Relaxed structures: P63mc GaN(0001)A on P-3m1 MgCl2(0001)

4 cells of GaN(0001)A on 3 of MgCl2(0001), with [2-1-10] along [1-100]; the film is strained by −1.6% and −1.6% in the plane and +0.9% along its normal. The learned potential PET-MAD placed the film on the substrate, for up to three pairs of terminations. DFT then relaxed up to 6 Å on each side of the interface, with the rest of the substrate held and the rest of the film rigid, and the same atoms of each slab alone.

The interface (24 Cl, 36 Ga, 12 Mg and 36 N atoms), relaxed in r2SCAN+rVV10:
108
Lattice="0 6.261 0 -5.4222 -3.1305 0 0 0 60.48" pbc="T T F"
Cl -1.811 1.04 7.824
Cl -3.618 4.17 7.824
Cl -0.004 4.17 7.824
Mg -3.621 -0.005 9.203
Mg -1.814 3.126 9.203
Mg -0.006 6.256 9.203
Cl -3.62 2.082 10.567
Cl -0.005 2.082 10.567
Cl -1.812 5.213 10.567
Cl -3.615 -2.087 13.661
Cl -1.807 1.044 13.661
Cl 0 4.174 13.661
Mg -3.615 0 15.027
Mg 0 0 15.027
Mg -1.807 3.131 15.027
Cl -1.807 -1.043 16.393
Cl -3.615 2.087 16.393
Cl 0 2.087 16.393
Cl -3.615 -2.087 19.505
Cl -1.807 1.044 19.505
Cl 0 4.174 19.505
Mg -3.615 0 20.871
Mg 0 0 20.871
Mg -1.807 3.131 20.871
Cl -1.807 -1.043 22.237
Cl -3.615 2.087 22.237
Cl 0 2.087 22.237
Cl -3.745 -0.096 25.398
Cl 0 0.149 25.409
Cl -1.667 3.04 25.399
Mg -3.611 2.07 26.449
Mg -1.805 5.201 26.462
Mg -5.419 -1.067 27.621
Cl -2.138 0.841 28.101
Cl -5.414 1.4 28.099
Cl -3.283 3.961 28.099
N -5.419 -1.07 29.713
Ga -3.833 -1.069 30.991
Ga -0.787 0.685 30.991
Ga -0.792 3.431 30.992
Ga -3.611 2.059 31.263
N -2.683 0.455 31.579
N -2.687 3.664 31.578
N -0.042 5.188 31.579
N -5.419 -1.072 32.131
Ga -2.694 0.47 33.638
Ga -2.695 3.646 33.638
Ga -0.022 5.189 33.638
Ga -5.418 -1.072 33.923
N -3.611 2.058 34.283
N -3.561 -1.072 34.399
N -0.925 0.45 34.399
N -0.925 3.667 34.399
Ga -3.611 -1.073 36.32
Ga -0.9 0.493 36.32
Ga -3.611 2.058 36.32
Ga -0.9 3.623 36.32
N -5.419 -1.073 36.988
N -2.708 0.492 36.988
N -5.419 2.058 36.988
N -2.708 3.623 36.988
Ga -5.419 -1.072 38.935
Ga -2.708 0.494 38.935
Ga -5.419 2.059 38.935
Ga -2.708 3.624 38.935
N -3.611 -1.071 39.602
N -0.9 0.494 39.602
N -3.611 2.059 39.602
N -0.9 3.625 39.602
Ga -3.611 -1.073 41.548
Ga -0.9 0.493 41.548
Ga -3.611 2.058 41.548
Ga -0.9 3.623 41.548
N -5.419 -1.073 42.215
N -2.708 0.492 42.215
N -5.419 2.058 42.215
N -2.708 3.623 42.215
Ga -5.419 -1.072 44.163
Ga -2.708 0.494 44.163
Ga -5.419 2.059 44.163
Ga -2.708 3.624 44.163
N -3.611 -1.071 44.83
N -0.9 0.494 44.83
N -3.611 2.059 44.83
N -0.9 3.625 44.83
Ga -3.611 -1.073 46.775
Ga -0.9 0.493 46.775
Ga -3.611 2.058 46.775
Ga -0.9 3.623 46.775
N -5.419 -1.073 47.443
N -2.708 0.492 47.443
N -5.419 2.058 47.443
N -2.708 3.623 47.443
Ga -2.683 0.493 49.388
Ga -0.007 2.038 49.387
Ga -2.707 3.623 49.388
Ga -0.007 5.209 49.388
N -3.605 -1.083 50.045
N -0.898 0.493 50.024
N -3.605 2.068 50.046
N -0.911 3.624 50.046
Ga -3.719 -0.883 51.981
Ga -0.896 0.492 52.039
Ga -3.723 1.856 51.978
Ga -0.671 3.621 51.979
N -2.674 0.489 52.617
N -0.009 2.029 52.617
N -0.01 5.213 52.618

The strained slab of P63mc GaN(0001)A alone (36 Ga and 36 N atoms), relaxed in r2SCAN+rVV10:
72
Lattice="0 6.261 0 -5.4222 -3.1305 0 0 0 35.84" pbc="T T F"
N -4.516 0.491 6.499
Ga -3.706 -0.912 7.63
Ga -3.705 1.893 7.63
Ga -0.713 3.621 7.63
N -2.708 3.622 8.069
Ga -0.901 0.49 8.25
N -2.698 0.49 8.558
N -0.002 2.047 8.558
N -0.002 5.195 8.558
Ga -2.708 3.622 10.228
Ga -5.411 -1.06 10.475
Ga -2.724 0.492 10.475
Ga -5.41 2.043 10.475
N -3.593 -1.106 11.063
N -0.9 0.492 11.109
N -3.592 2.09 11.063
N -0.938 3.622 11.063
Ga -3.611 -1.072 13.022
Ga -0.9 0.493 13.022
Ga -3.611 2.059 13.022
Ga -0.9 3.624 13.022
N -5.419 -1.072 13.689
N -2.708 0.493 13.689
N -5.419 2.058 13.689
N -2.708 3.624 13.689
Ga -5.419 -1.071 15.637
Ga -2.708 0.494 15.637
Ga -5.419 2.06 15.637
Ga -2.708 3.625 15.637
N -3.611 -1.07 16.304
N -0.9 0.495 16.304
N -3.611 2.06 16.304
N -0.9 3.625 16.304
Ga -3.611 -1.072 18.249
Ga -0.9 0.493 18.249
Ga -3.611 2.059 18.249
Ga -0.9 3.624 18.249
N -5.419 -1.072 18.917
N -2.708 0.493 18.917
N -5.419 2.058 18.917
N -2.708 3.624 18.917
Ga -5.419 -1.071 20.865
Ga -2.708 0.494 20.865
Ga -5.419 2.06 20.865
Ga -2.708 3.625 20.865
N -3.611 -1.07 21.531
N -0.9 0.495 21.531
N -3.611 2.06 21.531
N -0.9 3.625 21.531
Ga -3.611 -1.072 23.477
Ga -0.9 0.493 23.477
Ga -3.611 2.059 23.477
Ga -0.9 3.624 23.477
N -5.419 -1.072 24.145
N -2.708 0.493 24.145
N -5.419 2.058 24.145
N -2.708 3.624 24.145
Ga -2.683 0.493 26.089
Ga -0.007 2.039 26.089
Ga -2.707 3.624 26.089
Ga -0.007 5.209 26.089
N -3.605 -1.082 26.747
N -0.898 0.493 26.726
N -3.605 2.068 26.748
N -0.911 3.624 26.747
Ga -3.719 -0.882 28.683
Ga -0.896 0.492 28.741
Ga -3.723 1.857 28.68
Ga -0.671 3.621 28.681
N -2.674 0.49 29.318
N -0.009 2.029 29.319
N -0.01 5.214 29.32

The interface (24 Cl, 36 Ga, 12 Mg and 36 N atoms), relaxed in r2SCAN+rVV10:
108
Lattice="0 6.261 0 -5.4222 -3.1305 0 0 0 60.48" pbc="T T F"
Cl -1.811 1.04 7.068
Cl -3.618 4.17 7.068
Cl -0.004 4.17 7.068
Mg -3.621 -0.005 8.446
Mg -1.814 3.126 8.446
Mg -0.006 6.256 8.446
Cl -3.62 2.082 9.811
Cl -0.005 2.082 9.811
Cl -1.812 5.213 9.811
Cl -3.615 -2.087 12.904
Cl -1.807 1.044 12.904
Cl 0 4.174 12.904
Mg -3.615 0 14.27
Mg 0 0 14.27
Mg -1.807 3.131 14.27
Cl -1.807 -1.043 15.636
Cl -3.615 2.087 15.636
Cl 0 2.087 15.636
Cl -3.615 -2.087 18.749
Cl -1.807 1.044 18.749
Cl 0 4.174 18.749
Mg -3.615 0 20.115
Mg 0 0 20.115
Mg -1.807 3.131 20.115
Cl -1.807 -1.043 21.481
Cl -3.615 2.087 21.481
Cl 0 2.087 21.481
Cl -3.636 -2.05 24.533
Cl -1.815 1.061 24.531
Cl -0.026 4.214 24.528
Mg -3.644 0.041 25.889
Mg -0.007 0.037 25.923
Mg -1.826 3.15 25.885
Cl -1.83 -1.019 27.272
Cl -3.626 2.115 27.258
Cl -0.023 2.13 27.277
Ga -4.433 0.392 30.321
Ga -1.804 1.913 30.32
Ga -1.809 5.139 30.299
N -3.614 -1.221 30.591
N -0.82 0.393 30.591
N -3.61 2.002 30.608
N -0.875 3.528 30.601
Ga -3.603 -1.206 32.535
Ga -0.834 0.392 32.537
Ga -3.602 1.99 32.548
Ga -0.874 3.526 32.661
N -4.48 0.391 33.23
N -1.779 1.951 33.23
N -1.782 5.099 33.229
N -4.488 3.524 33.262
Ga -4.487 0.394 35.185
Ga -1.776 1.959 35.185
Ga -4.487 3.524 35.185
Ga -1.776 5.09 35.185
N -3.584 -1.172 35.853
N -0.873 0.394 35.853
N -3.584 1.959 35.853
N -0.873 3.524 35.853
Ga -3.584 -1.17 37.801
Ga -0.874 0.395 37.801
Ga -3.584 1.96 37.801
Ga -0.874 3.525 37.801
N -4.488 0.395 38.468
N -1.777 1.96 38.468
N -4.488 3.526 38.468
N -1.777 5.091 38.468
Ga -4.487 0.394 40.413
Ga -1.776 1.959 40.413
Ga -4.487 3.524 40.413
Ga -1.776 5.09 40.413
N -3.584 -1.172 41.081
N -0.873 0.394 41.081
N -3.584 1.959 41.081
N -0.873 3.524 41.081
Ga -3.584 -1.17 43.028
Ga -0.874 0.395 43.028
Ga -3.584 1.96 43.028
Ga -0.874 3.525 43.028
N -4.488 0.395 43.695
N -1.777 1.96 43.695
N -4.488 3.526 43.695
N -1.777 5.091 43.695
Ga -4.487 0.394 45.641
Ga -1.776 1.959 45.641
Ga -4.487 3.524 45.641
Ga -1.776 5.09 45.641
N -3.584 -1.172 46.308
N -0.873 0.394 46.308
N -3.584 1.959 46.308
N -0.873 3.524 46.308
Ga -3.58 -1.172 48.285
Ga -0.875 0.389 48.284
Ga -3.585 1.958 48.262
Ga -0.875 3.528 48.285
N -4.484 0.401 48.89
N -1.785 1.958 48.886
N -4.484 3.516 48.888
N -1.777 5.089 48.889
Ga -4.502 0.369 50.895
Ga -1.75 1.956 50.885
Ga -4.502 3.543 50.892
Ga -1.779 5.086 50.949
N -3.586 -1.176 51.385
N -0.876 0.39 51.383
N -0.877 3.52 51.382
N -3.584 1.956 51.504
Ga -3.538 1.973 53.436

The strained slab of P63mc GaN(0001)A alone (36 Ga and 36 N atoms), relaxed in r2SCAN+rVV10:
72
Lattice="0 6.261 0 -5.4222 -3.1305 0 0 0 38.4" pbc="T T F"
Ga -4.426 0.397 7.643
Ga -1.8 1.916 7.643
Ga -1.802 5.142 7.643
N -3.606 -1.212 7.931
N -0.82 0.398 7.931
N -3.604 2.007 7.931
N -0.868 3.53 7.935
Ga -3.598 -1.198 9.874
Ga -0.832 0.399 9.875
Ga -3.598 1.996 9.875
Ga -0.869 3.53 9.996
N -4.475 0.399 10.564
N -1.777 1.957 10.564
N -4.483 3.53 10.595
N -1.777 5.102 10.564
Ga -4.483 0.401 12.521
Ga -1.772 1.966 12.521
Ga -4.483 3.531 12.521
Ga -1.772 5.096 12.521
N -3.58 -1.165 13.188
N -0.869 0.4 13.188
N -3.58 1.966 13.188
N -0.869 3.531 13.188
Ga -3.58 -1.163 15.136
Ga -0.869 0.402 15.136
Ga -3.58 1.967 15.136
Ga -0.869 3.532 15.136
N -4.484 0.402 15.803
N -1.773 1.967 15.803
N -4.484 3.533 15.803
N -1.773 5.098 15.803
Ga -4.483 0.401 17.748
Ga -1.772 1.966 17.748
Ga -4.483 3.531 17.748
Ga -1.772 5.096 17.748
N -3.58 -1.165 18.416
N -0.869 0.4 18.416
N -3.58 1.966 18.416
N -0.869 3.531 18.416
Ga -3.58 -1.163 20.363
Ga -0.869 0.402 20.363
Ga -3.58 1.967 20.363
Ga -0.869 3.532 20.363
N -4.484 0.402 21.03
N -1.773 1.967 21.03
N -4.484 3.533 21.03
N -1.773 5.098 21.03
Ga -4.483 0.401 22.976
Ga -1.772 1.966 22.976
Ga -4.483 3.531 22.976
Ga -1.772 5.096 22.976
N -3.58 -1.165 23.643
N -0.869 0.4 23.643
N -3.58 1.966 23.643
N -0.869 3.531 23.643
Ga -3.576 -1.165 25.62
Ga -0.871 0.395 25.619
Ga -3.58 1.965 25.597
Ga -0.871 3.535 25.62
N -4.479 0.408 26.226
N -1.781 1.965 26.221
N -4.48 3.523 26.223
N -1.772 5.096 26.225
Ga -4.498 0.375 28.23
Ga -1.746 1.962 28.221
Ga -4.498 3.55 28.227
Ga -1.775 5.093 28.284
N -3.582 -1.169 28.72
N -0.872 0.397 28.718
N -0.873 3.527 28.718
N -3.579 1.963 28.84
Ga -3.533 1.98 30.771
